Relaxed crystal structures

Tl2PdBr3F (Amm2), relaxed in r2SCAN+rVV10:
{"group": "Amm2", "cell": {"a": 4.049, "b": 8.91, "c": 10.905}, "sites": [["Tl", "4d", 0, 0.2063, 0], ["Pd", "2b", 0.5, 0, 0.2471], ["Br", "2b", 0.5, 0, 0.4662], ["Br", "4e", 0.5, 0.225, 0.7449], ["F", "2b", 0.5, 0, 0.0602]]}

PdTl2 (I4/mcm), relaxed in r2SCAN+rVV10:
{"group": "I4/mcm", "cell": {"a": 6.753, "c": 5.78}, "sites": [["Pd", "4a", 0, 0, 0.25], ["Tl", "8h", 0.1654, 0.6654, 0]]}

Tl2PdSe2 (Immm), relaxed in r2SCAN+rVV10:
{"group": "Immm", "cell": {"a": 9.321, "b": 7.488, "c": 3.7}, "sites": [["Pd", "2a", 0, 0, 0], ["Se", "4h", 0, 0.2225, 0.5], ["Tl", "4f", 0.199, 0.5, 0]]}

RbPdTlH2 (P-6m2), relaxed in r2SCAN+rVV10:
{"group": "P-6m2", "cell": {"a": 4.641, "c": 5.801}, "sites": [["Pd", "1a", 0, 0, 0], ["Tl", "1c", "1/3", "2/3", 0], ["Rb", "1f", "2/3", "1/3", 0.5], ["H", "2g", 0, 0, 0.2854]]}

PdTl2H4 (I4/mmm), relaxed in r2SCAN+rVV10:
{"group": "I4/mmm", "cell": {"a": 5.041, "c": 8.233}, "sites": [["Pd", "2a", 0, 0, 0], ["Tl", "4d", 0, 0.5, 0.25], ["H", "8h", 0.2313, 0.2313, 0]]}

PdTl3I (Pm-3m), relaxed in r2SCAN+rVV10:
{"group": "Pm-3m", "cell": {"a": 5.353}, "sites": [["Pd", "1a", 0, 0, 0], ["Tl", "3d", 0.5, 0, 0], ["I", "1b", 0.5, 0.5, 0.5]]}

PdTl4I2 (I4/mmm), relaxed in r2SCAN+rVV10:
{"group": "I4/mmm", "cell": {"a": 5.307, "c": 17.72}, "sites": [["Pd", "2a", 0, 0, 0], ["Tl", "4c", 0, 0.5, 0], ["Tl", "4e", 0, 0, 0.156], ["I", "4e", 0, 0, 0.3528]]}

SrPdTl2 (Cmcm), relaxed in r2SCAN+rVV10:
{"group": "Cmcm", "cell": {"a": 4.476, "b": 10.984, "c": 8.205}, "sites": [["Sr", "4c", 0, 0.4354, 0.25], ["Pd", "4c", 0, 0.7187, 0.25], ["Tl", "8f", 0, 0.1466, 0.0514]]}

PdTlPb2I (P4/mmm), relaxed in r2SCAN+rVV10:
{"group": "P4/mmm", "cell": {"a": 5.366, "c": 5.456}, "sites": [["Pd", "1a", 0, 0, 0], ["Tl", "1b", 0, 0, 0.5], ["Pb", "2f", 0, 0.5, 0], ["I", "1d", 0.5, 0.5, 0.5]]}

Pd3Tl2Se2 (R-3m), relaxed in r2SCAN+rVV10:
{"group": "R-3m", "cell": {"a": 5.799, "c": 14.913}, "sites": [["Tl", "3a", 0, 0, 0], ["Tl", "3b", 0, 0, 0.5], ["Pd", "9d", 0.5, 0, 0.5], ["Se", "6c", 0, 0, 0.2874]]}
